Relaxed surfaces of Y6Te2S (P21/c)

Miller indices refer to the conventional cell with roughly a = 6.8 Å, b = 7.5 Å, c = 11.7 Å, beta = 121.1°. A slab's termination, or an adsorbate's site, needn't be the most stable one. Unless it was free, the lattice is the bulk crystal's, which may come from another functional.

A (001) slab (4 S, 8 Te and 24 Y atoms, net moment 1.3 μB), relaxed in r2SCAN with the first 18 atoms held:
36
Lattice="6.7889 0 0 0 7.577 0 0 0 33.1911" pbc="T T F"
Y 4.701 3.959 12.633
Te 3.095 6.599 12.602
Y 5.921 0.171 12.714
Te 0.738 2.811 12.744
Y 2.662 1.326 14.663
Y 1.244 5.207 14.699
S 3.658 3.789 15.149
Y 6.071 2.37 15.6
Y 4.653 6.251 15.636
Te 6.577 4.766 17.555
Y 1.394 7.406 17.585
Te 4.22 0.978 17.696
Y 2.614 3.618 17.666
Y 6.144 2.463 19.615
Y 4.726 6.159 19.651
S 0.351 0 20.102
Y 2.764 1.418 20.553
Y 1.347 5.114 20.589
Te 6.427 4.773 7.621
Te 4.091 1.01 7.708
Y 1.375 7.272 7.907
Y 2.426 3.587 7.963
Y 6.018 2.463 9.653
Y 4.528 6.159 9.683
S 0.167 0.007 10.229
Y 2.604 1.44 10.655
Y 1.182 5.12 10.705
Y 4.817 3.943 22.547
Te 3.244 6.601 22.544
Y 6.039 0.244 22.583
Te 0.916 2.834 22.641
Y 2.787 1.323 24.587
Y 1.398 5.162 24.626
S 3.75 3.802 25.253
Y 6.096 2.373 25.374
Y 4.953 6.224 25.431

A (10-4) slab (8 S, 16 Te and 48 Y atoms), relaxed in r2SCAN:
72
Lattice="7.577 0 0 0 22.8053 0 0 0 25.9435" pbc="T T F"
Te 6.706 3.754 7.641
Te 4.66 15.157 7.641
Y 5.224 9.009 8.138
Y 6.141 20.411 8.138
S 3.76 11.359 8.317
S 0.028 22.761 8.317
Y 4.183 5.222 8.449
Y 7.182 16.625 8.449
Y 5.169 1.262 8.589
Y 6.197 12.664 8.589
Y 1.311 10.317 8.764
Y 2.477 21.72 8.764
Y 0.058 6.383 8.86
Y 3.731 17.786 8.86
Y 1.525 2.376 9.079
Y 2.264 13.778 9.079
Te 2.793 7.7 9.463
Te 0.996 19.102 9.463
Te 6.587 9.773 10.736
Te 4.778 21.176 10.736
Y 6.215 3.74 10.884
Y 5.151 15.143 10.884
Y 3.974 11.323 11.188
Y 7.391 22.726 11.188
Y 2.507 4.984 11.473
S 0.05 6.118 11.531
Y 5.129 7.178 11.51
Y 1.282 16.386 11.473
S 3.738 17.521 11.531
Y 6.236 18.581 11.51
Y 3.659 1.018 11.694
Y 0.129 12.421 11.694
Y 1.472 8.477 12.134
Y 2.316 19.879 12.134
Te 1.016 2.436 12.374
Te 2.772 13.838 12.374
Te 4.805 4.507 13.569
Te 6.561 15.91 13.569
Y 6.105 9.869 13.809
Y 5.261 21.271 13.809
Y 7.448 5.924 14.25
Y 3.918 17.327 14.25
S 3.839 0.824 14.412
Y 2.448 11.167 14.433
S 7.527 12.227 14.412
Y 1.341 22.57 14.433
Y 6.295 1.959 14.471
Y 5.07 13.362 14.471
Y 3.603 7.022 14.756
Y 0.186 18.425 14.756
Y 2.426 3.202 15.06
Y 1.362 14.605 15.06
Te 0.99 8.572 15.208
Te 2.799 19.975 15.208
Te 4.784 10.646 16.48
Te 6.581 22.048 16.48
Y 5.313 4.567 16.864
Y 6.052 15.97 16.864
Y 3.846 0.559 17.083
Y 7.519 11.962 17.083
Y 6.266 8.028 17.18
Y 5.1 19.431 17.18
Y 1.38 5.681 17.355
Y 2.408 17.084 17.355
Y 0.395 1.72 17.495
Y 3.394 13.123 17.495
S 3.817 6.987 17.626
S 7.549 18.389 17.626
Y 2.353 9.337 17.805
Y 1.436 20.739 17.805
Te 2.917 3.188 18.303
Te 0.871 14.591 18.303

A (100) slab (4 S, 8 Te and 24 Y atoms), relaxed in r2SCAN:
36
Lattice="7.577 0 0 0 11.9099 0 0 0 25.4607" pbc="T T F"
Y 5.022 2.901 7.845
Y 6.344 8.856 7.845
Te 6.525 0.126 7.899
Te 4.841 6.081 7.899
Y 1.391 1.848 8.635
Y 2.398 7.803 8.635
Y 7.244 5.223 9.566
Y 4.122 11.178 9.566
S 3.697 2.013 9.938
S 0.091 7.968 9.938
Y 3.685 4.702 10.623
Y 0.104 10.657 10.623
Y 6.309 1.94 10.895
Y 5.056 7.894 10.895
Te 0.941 3.92 11.998
Te 2.847 9.875 11.998
Y 2.301 1.144 12.165
Y 1.487 7.099 12.165
Y 6.09 5.412 13.295
Y 5.276 11.367 13.295
Te 4.73 2.636 13.463
Te 6.636 8.591 13.463
Y 2.521 4.616 14.565
Y 1.268 10.571 14.565
Y 7.473 1.853 14.838
Y 3.892 7.808 14.838
S 7.486 4.543 15.522
S 3.88 10.498 15.522
Y 3.455 1.333 15.894
Y 0.333 7.288 15.894
Y 5.179 4.707 16.826
Y 6.186 10.662 16.826
Te 1.052 0.474 17.562
Y 1.233 3.655 17.616
Te 2.736 6.429 17.562
Y 2.555 9.61 17.616

A (102) slab (8 S, 16 Te and 48 Y atoms), relaxed in r2SCAN:
72
Lattice="7.577 0 0 0 22.4898 0 0 0 27.2598" pbc="T T F"
S 3.713 5.041 7.637
Te 4.775 9.713 8.088
Te 6.662 20.924 8.117
Y 6.063 4.496 8.58
Y 5.21 15.766 8.621
Y 7.167 8.077 9.034
Y 4.234 19.384 9.045
Y 2.476 3.221 9.16
Y 5.264 0.948 9.268
Y 3.551 7.154 9.295
Y 6.144 12.242 9.259
Y 1.487 14.336 9.281
Y 0.045 18.34 9.533
Y 2.408 10.916 9.665
Y 1.392 22.215 9.658
Te 2.785 17.007 10.168
Te 0.931 5.649 10.261
S 7.559 10.27 10.6
S 3.8 21.54 10.637
Te 6.628 14.857 11.127
Te 4.782 3.517 11.174
Y 5.062 9.591 11.496
Y 6.304 20.862 11.515
Y 7.495 2.186 11.792
Y 3.963 13.383 11.829
Y 6.106 6.182 12.148
Y 1.413 8.322 12.066
Y 5.198 17.433 12.139
Y 2.355 19.588 12.058
Y 0.162 12.314 12.432
Y 3.628 1.042 12.502
Y 2.483 4.88 12.79
Y 1.36 16.134 12.756
Te 2.8 10.9 13.2
Te 0.969 22.155 13.208
S 0.01 4.213 13.64
S 3.799 15.441 13.62
Te 6.588 8.755 14.06
Te 4.758 19.99 14.052
Y 5.148 3.521 14.503
Y 6.272 14.775 14.47
Y 3.951 7.34 14.828
Y 7.417 18.612 14.758
Y 1.409 2.221 15.121
Y 2.318 13.473 15.112
Y 6.144 0.067 15.202
Y 5.201 11.333 15.194
Y 0.175 6.271 15.431
Y 3.706 17.469 15.468
Y 2.515 21.283 15.745
Y 1.274 10.063 15.764
Te 2.839 4.798 16.133
Te 0.993 16.138 16.086
S 0.011 20.604 16.623
S 3.77 9.385 16.66
Te 4.719 14.006 16.999
Te 6.574 2.648 17.092
Y 6.196 8.739 17.595
Y 5.18 19.93 17.602
Y 3.834 1.314 17.727
Y 5.275 5.319 17.978
Y 2.356 7.413 18.001
Y 7.34 12.501 17.965
Y 1.475 18.707 17.992
Y 6.265 16.434 18.1
Y 0.446 0.27 18.215
Y 3.378 11.578 18.226
Y 1.421 3.889 18.638
Y 2.275 15.159 18.68
Te 2.874 21.221 19.143
Te 0.987 9.942 19.172
S 7.502 14.614 19.622
